Relaxed point defects in CaPd3 (Pm-3m)

Each is one defect in a periodic cell, named by the atoms that it adds and removes. Nearby atoms may have rearranged, and its site needn't be the most stable one. Unless it was free, the lattice is the bulk crystal's, which may come from another functional.

One Pd vacancy (Ca12Pd35), relaxed in r2SCAN:
47
Lattice="4.0873 8.1745 4.0873 4.0873 4.0873 -8.1745 -8.1745 4.0873 4.0873" pbc="T T T"
Ca 4.09 4.206 -8.045
Ca 4.084 8.056 -4.216
Pd 2.033 2.077 -4.11
Pd 1.962 6.113 -4.11
Ca 0 8.175 -4.087
Pd 6.131 10.218 -4.087
Pd -2.052 6.167 -4.048
Pd 4.083 6.128 -2.081
Pd 2.067 8.137 -2.073
Pd 4.054 10.163 -2.092
Pd 6.031 12.257 -2.056
Pd 0.004 2.046 -2.006
Pd -2.023 4.079 -1.988
Pd 2.044 4.087 -2.044
Pd 0.011 6.075 -1.989
Pd -4.096 6.163 -2.042
Pd -1.96 8.181 -2.02
Pd 0.053 10.216 -2.039
Pd -1.944 12.266 -2.032
Pd 2.044 12.262 -2.044
Ca -4.098 8.281 -0.114
Pd -2.044 6.131 0
Pd 2.054 6.098 0.023
Ca 0.054 8.148 0.019
Ca 4.087 8.175 0
Pd -1.961 10.218 -0.022
Pd 2.051 10.201 0.014
Ca 4.044 12.241 0.012
Ca 0.045 12.283 0.029
Ca 0.011 3.981 0.114
Pd -2.127 4.081 2.02
Pd 0.008 6.099 2.042
Pd -4.098 6.187 1.989
Pd -2.064 8.183 1.988
Pd 0 10.218 2.044
Pd -2.08 12.26 1.998
Pd -6.155 4.125 2.073
Pd 2.08 8.176 2.089
Pd -2.036 6.095 4.048
Pd -6.049 6.149 4.11
Ca -4.044 8.195 4.075
Ca -0.045 8.154 4.058
Pd -2.051 10.235 4.074
Pd 1.961 10.219 4.109
Ca -0.054 12.289 4.068
Pd -0.053 10.22 6.127
Pd -4.054 10.273 6.179
